Relaxed structures from a DFT study of Mo(N(CH3)2)4 adsorbed on Mo/Si-terminated tetragonal MoSi2(110)

They can include metastable forms and reference structures, such as a clean host or a free molecule. Learned potentials proposed many of the starting structures, and made any amorphous part.

A slab (C8H24Mo37N4Si72), relaxed in rev-vdW-DF2 with the first 54 atoms held:
145
Lattice="13.6297 0 0 -6.8034 11.8102 0 0 0 25" pbc="T T F"
Si 3.422 0.648 6
Si 7.966 0.648 6
Si 12.509 0.648 6
Mo 1.138 1.968 6
Mo 5.681 1.968 6
Mo 10.224 1.968 6
Si -1.147 3.289 6
Si 3.396 3.289 6
Si 7.94 3.289 6
Si 1.154 4.585 6
Si 5.698 4.585 6
Si 10.241 4.585 6
Mo -1.13 5.905 6
Mo 3.413 5.905 6
Mo 7.956 5.905 6
Si -3.415 7.226 6
Si 1.129 7.226 6
Si 5.672 7.226 6
Si -1.113 8.521 6
Si 3.43 8.521 6
Si 7.973 8.521 6
Mo -3.398 9.842 6
Mo 1.145 9.842 6
Mo 5.689 9.842 6
Si -5.683 11.162 6
Si -1.139 11.162 6
Si 3.404 11.162 6
Mo 0 0 8.274
Mo 4.543 0 8.274
Mo 9.086 0 8.274
Si 2.259 1.321 8.274
Si 6.802 1.321 8.274
Si 11.345 1.321 8.274
Si 0.017 2.616 8.274
Si 4.56 2.616 8.274
Si 9.103 2.616 8.274
Mo -2.268 3.937 8.274
Mo 2.275 3.937 8.274
Mo 6.819 3.937 8.274
Si -0.009 5.257 8.274
Si 4.534 5.257 8.274
Si 9.077 5.257 8.274
Si -2.251 6.553 8.274
Si 2.292 6.553 8.274
Si 6.835 6.553 8.274
Mo -4.536 7.873 8.274
Mo 0.008 7.873 8.274
Mo 4.551 7.873 8.274
Si -2.277 9.194 8.274
Si 2.266 9.194 8.274
Si 6.809 9.194 8.274
Si -4.519 10.49 8.274
Si 0.024 10.49 8.274
Si 4.568 10.49 8.274
Si 3.424 0.647 10.55
Mo 5.679 1.962 10.515
Mo 10.226 1.975 10.515
Si -1.149 3.29 10.549
Mo -1.133 5.898 10.524
Mo 3.408 5.894 10.522
Mo 7.957 5.905 10.509
Mo -3.396 9.849 10.524
Mo 1.145 9.842 10.509
Mo 5.694 9.854 10.522
Si 7.964 0.647 10.566
Si 12.513 0.64 10.582
Mo 1.138 1.968 10.585
Si 3.392 3.297 10.582
Si 7.941 3.289 10.566
Si 1.162 4.588 10.595
Si 5.699 4.591 10.563
Si 10.23 4.592 10.559
Si -3.414 7.225 10.57
Si 1.133 7.229 10.565
Si 5.673 7.226 10.56
Si -1.114 8.522 10.57
Si 3.429 8.521 10.56
Si 7.969 8.518 10.565
Si -5.69 11.159 10.595
Si -1.129 11.155 10.559
Si 3.403 11.156 10.563
Mo 4.535 0.009 12.711
Mo 9.087 -0.001 12.705
Mo -2.259 3.927 12.711
Mo 6.817 3.937 12.705
Mo 0.012 7.877 12.709
Mo 4.551 7.874 12.702
Mo 9.09 7.87 12.709
Si 2.29 1.282 12.833
Si 6.796 1.334 12.825
Si 11.29 1.3 12.76
Si 4.614 2.635 12.761
Si 9.109 2.603 12.825
Si -0.014 2.656 12.831
Si -0.035 5.31 12.805
Si 4.521 5.299 12.818
Si 9.054 5.269 12.834
Si 6.861 6.54 12.822
Si -2.234 6.552 12.838
Si 2.331 6.554 12.811
Si -2.294 9.195 12.838
Si 2.241 9.207 12.822
Si 6.771 9.194 12.812
Si -4.492 10.438 12.806
Si 4.581 10.448 12.819
Si 0.047 10.478 12.834
Mo 13.618 0.013 12.892
Mo 2.287 3.925 12.891
H 4.478 0.866 14.575
H 11.422 3.06 14.568
Mo 1.137 1.971 14.985
N 13.575 0.021 15.119
N 2.329 3.92 15.118
H 11.661 0.946 15.349
H 4.242 2.993 15.347
H -1.699 4.665 15.371
H 0.653 5.21 15.406
H -5.183 10.541 15.404
H -2.838 11.084 15.396
C 4.008 0.376 15.477
C -1.739 3.563 15.464
H 2.248 6 15.54
H 6.853 9.751 15.543
H 4.214 4.745 15.653
H 4.888 11.006 15.658
C 12.263 0.137 15.777
N 2.718 0.976 15.755
N -0.447 2.969 15.751
C 3.642 3.804 15.775
C 1.682 5.075 15.764
C 7.42 10.676 15.765
H 4.745 0.618 16.27
H 11.153 3.33 16.258
H 12.383 0.317 16.864
H 3.524 3.626 16.863
H 1.671 4.96 16.864
H -6.196 10.793 16.865
C 2.47 0.857 17.194
C -0.209 3.103 17.191
H 1.411 1.03 17.444
H 0.847 2.931 17.451
H -0.444 4.128 17.533
H -4.102 11.646 17.549
H 3.088 1.567 17.778
H -0.834 2.399 17.777

A slab (C8H24Mo37N4Si72), relaxed in rev-vdW-DF2 with the first 54 atoms held:
145
Lattice="13.6297 0 0 -6.8034 11.8102 0 0 0 25" pbc="T T F"
Si 3.422 0.648 6
Si 7.966 0.648 6
Si 12.509 0.648 6
Mo 1.138 1.968 6
Mo 5.681 1.968 6
Mo 10.224 1.968 6
Si -1.147 3.289 6
Si 3.396 3.289 6
Si 7.94 3.289 6
Si 1.154 4.585 6
Si 5.698 4.585 6
Si 10.241 4.585 6
Mo -1.13 5.905 6
Mo 3.413 5.905 6
Mo 7.956 5.905 6
Si -3.415 7.226 6
Si 1.129 7.226 6
Si 5.672 7.226 6
Si -1.113 8.521 6
Si 3.43 8.521 6
Si 7.973 8.521 6
Mo -3.398 9.842 6
Mo 1.145 9.842 6
Mo 5.689 9.842 6
Si -5.683 11.162 6
Si -1.139 11.162 6
Si 3.404 11.162 6
Mo 0 0 8.274
Mo 4.543 0 8.274
Mo 9.086 0 8.274
Si 2.259 1.321 8.274
Si 6.802 1.321 8.274
Si 11.345 1.321 8.274
Si 0.017 2.616 8.274
Si 4.56 2.616 8.274
Si 9.103 2.616 8.274
Mo -2.268 3.937 8.274
Mo 2.275 3.937 8.274
Mo 6.819 3.937 8.274
Si -0.009 5.257 8.274
Si 4.534 5.257 8.274
Si 9.077 5.257 8.274
Si -2.251 6.553 8.274
Si 2.292 6.553 8.274
Si 6.835 6.553 8.274
Mo -4.536 7.873 8.274
Mo 0.008 7.873 8.274
Mo 4.551 7.873 8.274
Si -2.277 9.194 8.274
Si 2.266 9.194 8.274
Si 6.809 9.194 8.274
Si -4.519 10.49 8.274
Si 0.024 10.49 8.274
Si 4.568 10.49 8.274
Mo 10.224 1.968 10.513
Mo -1.127 5.906 10.515
Mo 3.398 5.886 10.526
Mo 7.955 5.896 10.517
Mo 1.142 9.841 10.515
Mo -3.384 9.862 10.526
Mo 5.69 9.851 10.517
Si 7.967 0.643 10.565
Si 3.422 0.651 10.594
Si 12.496 0.651 10.554
Mo 1.152 1.983 10.551
Mo 5.667 1.954 10.551
Si -1.149 3.294 10.565
Si 3.397 3.286 10.594
Si 7.953 3.286 10.554
Si 1.16 4.58 10.589
Si 5.701 4.589 10.552
Si 10.237 4.588 10.569
Si -3.414 7.225 10.559
Si 1.13 7.226 10.569
Si 5.674 7.231 10.558
Si -1.115 8.521 10.569
Si 3.429 8.522 10.559
Si 7.971 8.517 10.558
Si -5.686 11.158 10.552
Si -1.145 11.167 10.589
Si 3.407 11.159 10.569
Mo 13.627 0 12.707
Mo 6.821 3.937 12.707
Mo -2.267 3.95 12.711
Mo -4.535 7.874 12.697
Mo 0.008 7.874 12.715
Mo 4.55 7.873 12.697
Mo 2.282 11.797 12.711
Si 2.203 1.256 12.833
Si 6.832 1.32 12.801
Si 11.313 1.333 12.826
Si -0.014 2.617 12.802
Si 9.135 2.604 12.826
Si 4.615 2.681 12.833
Si -0.027 5.29 12.809
Si 4.548 5.323 12.771
Si 9.065 5.289 12.837
Si -2.241 6.542 12.821
Si 2.306 6.554 12.821
Si 6.87 6.554 12.821
Si -2.291 9.193 12.82
Si 2.256 9.205 12.821
Si 6.774 9.193 12.822
Si -4.533 10.424 12.771
Si 0.042 10.458 12.808
Si 4.58 10.458 12.837
Mo 2.31 3.941 12.9
Mo -2.295 11.806 12.9
H 6.064 4.282 14.588
H -6.05 11.468 14.588
Mo 3.409 1.968 14.962
N 2.336 3.969 15.127
N -2.322 11.779 15.126
H 6.441 0.766 15.407
H -0.347 0.883 15.44
H 7.164 3.053 15.435
H 0.377 3.173 15.408
H 4.105 5.134 15.411
H -4.091 10.614 15.411
C 0.589 0.295 15.501
C 6.229 3.641 15.5
H 0.482 4.951 15.501
H -0.468 10.797 15.501
H 2.588 6.001 15.708
H -2.574 9.746 15.707
N 1.755 1.114 15.765
N 5.062 2.823 15.763
C 0.999 4.006 15.754
C 3.097 5.025 15.82
C -3.082 10.723 15.82
C -0.985 11.742 15.753
H 6.376 4.401 16.293
H -6.36 11.344 16.293
H 1.079 3.97 16.856
H 3.165 4.808 16.905
H -3.15 10.94 16.905
H -1.064 11.778 16.856
C 1.777 1.415 17.198
C 5.037 2.523 17.196
H 4.371 1.676 17.425
H 2.444 2.26 17.428
H 0.773 1.715 17.55
H 6.041 2.224 17.55
H 2.1 0.542 17.799
H 4.712 3.395 17.797
